Relaxed structures from a DFT study of a free-standing (001) film of 6 cation layers cut from β (C2/m) Ga2O3; indexed on a 12.2 × 3.0 × 5.8 Å cell, 2×1 cell, with 5 H2O taken up on each face per 37 Å² cell

They can include metastable forms, forms that only their symmetry keeps from distorting, and reference structures, such as a clean host or a free molecule. Many lattices were held, and may come from another functional. Learned potentials proposed many of the starting structures, and made any amorphous part.

A film (24 Ga, 20 H and 46 O atoms), relaxed in r2SCAN+rVV10:
90
Lattice="6.0842 0 0 1.521 6.1232 0 0 0 36.5" pbc="T T F"
O 4.698 3.236 7.001
H 5.45 3.828 7.194
H 3.619 4.306 7.565
H 4.746 2.554 7.695
H 1.315 4.931 8.003
O 2.979 4.844 8.122
O 6.425 4.977 8.162
H 3.262 5.773 8.209
H 6.235 5.926 8.364
H 1.019 1.964 8.907
H 3.485 1.525 8.982
O 4.439 1.344 9.124
O 1.673 1.3 9.154
H 3.037 4.096 9.569
H 6.151 4.139 9.569
O 6.102 3.636 10.431
O 3.041 3.66 10.466
Ga 1.524 0.824 10.92
Ga 4.555 0.848 10.888
O 1.508 5.951 11.138
O 4.565 5.933 11.177
Ga 4.572 4.045 11.57
Ga 1.523 4.057 11.587
O 4.568 2.147 12.248
O 1.52 2.141 12.258
O 3.039 4.21 12.973
O 6.087 4.21 12.963
Ga 3.042 2.314 13.645
Ga 6.086 2.309 13.643
O 3.042 0.406 13.976
O 6.085 0.401 13.966
Ga 3.043 5.537 14.282
Ga 6.083 5.537 14.277
O 1.52 2.679 14.808
O 4.565 2.679 14.804
O 6.085 5.055 16.047
O 3.043 5.054 16.051
Ga 1.52 2.205 16.58
Ga 4.563 2.206 16.578
O 3.042 1.207 16.869
O 6.083 1.206 16.867
Ga 1.521 5.423 17.206
Ga 4.564 5.424 17.206
O 1.521 3.533 17.894
O 4.564 3.533 17.894
O 3.043 5.592 18.601
O 6.085 5.592 18.601
Ga 3.044 3.702 19.288
Ga 6.084 3.701 19.289
O 3.044 1.796 19.629
O 6.085 1.794 19.627
Ga 1.523 0.797 19.916
Ga 4.565 0.796 19.918
O 1.522 4.07 20.444
O 4.564 4.069 20.448
O 1.526 0.321 21.688
O 4.564 0.321 21.692
Ga 1.521 3.585 22.212
Ga 4.565 3.586 22.218
O 3.043 2.598 22.529
O 6.085 2.593 22.519
Ga 3.044 0.69 22.853
Ga 6.088 0.685 22.851
O 1.528 4.911 23.522
O 4.564 4.912 23.533
O 1.527 0.857 24.238
O 4.563 0.851 24.248
Ga 3.045 5.063 24.909
Ga 6.08 5.075 24.925
O 6.088 3.188 25.319
O 3.062 3.17 25.358
Ga 4.577 2.15 25.61
Ga 1.524 2.175 25.576
O 1.527 5.458 26.03
O 4.551 5.484 26.065
H 1.534 5.019 26.926
H 4.505 4.979 26.927
O 1.378 1.691 27.34
O 4.697 1.65 27.372
H 5.651 1.466 27.511
H 2.032 1.026 27.583
H 4.431 3.192 28.133
H 1.32 3.337 28.284
O 4.24 4.141 28.335
O 1.602 4.267 28.37
H 3.265 4.185 28.493
H 4.4 0.437 28.809
H 7.047 4.803 28.93
H 5.218 5.284 29.305
O 5.972 5.874 29.499

A film (24 Ga, 20 H and 46 O atoms), relaxed in r2SCAN+rVV10:
90
Lattice="6.0842 0 0 1.521 6.1232 0 0 0 36.1" pbc="T T F"
O 4.692 3.226 7.021
H 5.442 3.82 7.216
H 3.609 4.295 7.577
H 4.738 2.544 7.716
H 1.302 4.924 8.02
O 2.966 4.834 8.13
O 6.413 4.97 8.182
H 3.251 5.762 8.218
H 6.223 5.919 8.382
H 1.003 1.957 8.923
H 3.468 1.516 8.996
O 4.422 1.336 9.139
O 1.656 1.292 9.17
H 3.023 4.088 9.581
H 6.139 4.132 9.584
O 6.089 3.627 10.446
O 3.027 3.653 10.479
Ga 1.509 0.815 10.935
Ga 4.54 0.839 10.902
O 1.493 5.943 11.154
O 4.551 5.924 11.192
Ga 1.51 4.049 11.603
Ga 4.559 4.036 11.583
O 1.508 2.133 12.273
O 4.555 2.139 12.263
O 3.027 4.203 12.988
O 6.075 4.202 12.978
Ga 3.031 2.307 13.66
Ga 6.075 2.302 13.659
O 3.032 0.398 13.992
O 6.075 0.393 13.983
Ga 3.033 5.529 14.298
Ga 6.074 5.529 14.293
O 1.509 2.671 14.824
O 4.554 2.671 14.82
O 3.033 5.046 16.068
O 6.075 5.047 16.064
Ga 1.511 2.197 16.597
Ga 4.553 2.198 16.594
O 3.033 1.198 16.885
O 6.074 1.198 16.885
Ga 1.512 5.414 17.224
Ga 4.555 5.415 17.224
O 1.512 3.524 17.914
O 4.555 3.524 17.913
O 3.034 5.582 18.621
O 6.076 5.582 18.619
Ga 3.033 3.691 19.31
Ga 6.076 3.692 19.309
O 3.035 1.784 19.644
O 6.078 1.785 19.651
Ga 1.514 0.785 19.938
Ga 4.556 0.786 19.936
O 1.512 4.058 20.468
O 4.556 4.058 20.466
O 1.514 0.305 21.711
O 4.558 0.308 21.707
Ga 1.514 3.571 22.238
Ga 4.556 3.572 22.236
O 3.036 2.577 22.525
O 6.077 2.583 22.554
Ga 3.038 0.672 22.871
Ga 6.077 0.673 22.871
O 1.509 4.898 23.549
O 4.565 4.899 23.548
O 1.513 0.834 24.264
O 4.559 0.84 24.263
Ga 3.036 5.053 24.934
Ga 6.086 5.053 24.941
O 3.029 3.17 25.292
O 6.085 3.159 25.392
Ga 1.524 2.136 25.618
Ga 4.551 2.158 25.598
O 1.521 5.475 26.075
O 4.561 5.45 26.06
H 1.486 5.021 26.957
H 4.556 5.061 26.966
O 1.809 1.742 27.371
O 4.445 1.714 27.376
H 3.485 1.523 27.529
H 1.186 1.185 27.918
H 1.565 3.206 28.137
H 4.514 3.192 28.115
O 1.338 4.133 28.419
O 4.639 4.136 28.425
H 5.478 0.93 28.531
H 6.466 4.108 28.621
O 0.169 0.656 29.069
H 3.952 4.302 29.079
H 1.663 5.81 29.067

A film (24 Ga, 20 H and 46 O atoms), relaxed in r2SCAN+rVV10:
90
Lattice="6.0842 0 0 1.521 6.1232 0 0 0 36.9" pbc="T T F"
H 5.973 1.854 7.021
O 5.95 2.447 7.777
H 5.814 4.47 7.945
H 2.156 4.786 8.268
H 5.277 2.056 8.398
O 3.111 4.836 8.469
O 6.419 4.968 8.513
H 3.22 5.776 8.741
H 6.072 5.871 8.708
H 1.092 1.828 9.054
H 3.427 1.494 9.369
O 1.73 1.248 9.511
O 4.382 1.285 9.507
H 3.081 4.046 9.908
H 6.158 4.077 9.936
O 3.05 3.638 10.823
O 6.099 3.607 10.808
Ga 1.508 0.821 11.274
Ga 4.537 0.819 11.278
O 1.5 5.933 11.489
O 4.544 5.918 11.567
Ga 1.529 4.038 11.943
Ga 4.568 4.03 11.94
O 1.518 2.126 12.622
O 4.564 2.129 12.621
O 3.034 4.192 13.338
O 6.086 4.195 13.329
Ga 3.04 2.297 14.015
Ga 6.085 2.296 14.011
O 6.083 0.384 14.329
O 3.042 0.39 14.352
Ga 3.041 5.52 14.647
Ga 6.083 5.519 14.646
O 1.518 2.663 15.175
O 4.564 2.665 15.173
O 3.041 5.039 16.418
O 6.084 5.038 16.417
Ga 1.519 2.189 16.948
Ga 4.562 2.19 16.946
O 3.041 1.191 17.238
O 6.082 1.189 17.234
Ga 1.52 5.406 17.576
Ga 4.563 5.407 17.574
O 1.52 3.516 18.264
O 4.563 3.517 18.264
O 3.042 5.576 18.971
O 6.083 5.576 18.971
Ga 3.043 3.686 19.659
Ga 6.083 3.685 19.659
O 3.043 1.779 20
O 6.084 1.777 19.997
Ga 1.522 0.78 20.287
Ga 4.563 0.779 20.289
O 1.521 4.054 20.815
O 4.563 4.053 20.819
O 1.524 0.306 22.06
O 4.563 0.306 22.064
Ga 1.52 3.571 22.584
Ga 4.564 3.571 22.59
O 3.042 2.584 22.901
O 6.084 2.579 22.891
Ga 3.043 0.675 23.225
Ga 6.086 0.67 23.223
O 1.527 4.896 23.895
O 4.563 4.897 23.905
O 1.525 0.842 24.61
O 4.562 0.836 24.622
Ga 3.043 5.049 25.281
Ga 6.078 5.061 25.3
O 3.06 3.155 25.731
O 6.086 3.173 25.692
Ga 1.522 2.16 25.948
Ga 4.575 2.134 25.984
O 1.526 5.445 26.404
O 4.549 5.47 26.439
H 1.533 5.009 27.301
H 4.503 4.968 27.302
O 4.696 1.639 27.748
O 1.375 1.682 27.714
H 5.65 1.457 27.887
H 2.028 1.017 27.96
H 4.427 3.183 28.511
H 1.314 3.332 28.662
O 4.238 4.131 28.715
O 1.598 4.261 28.749
H 3.264 4.176 28.872
H 4.397 0.431 29.186
H 7.044 4.798 29.308
H 5.215 5.28 29.687
O 5.968 5.871 29.879
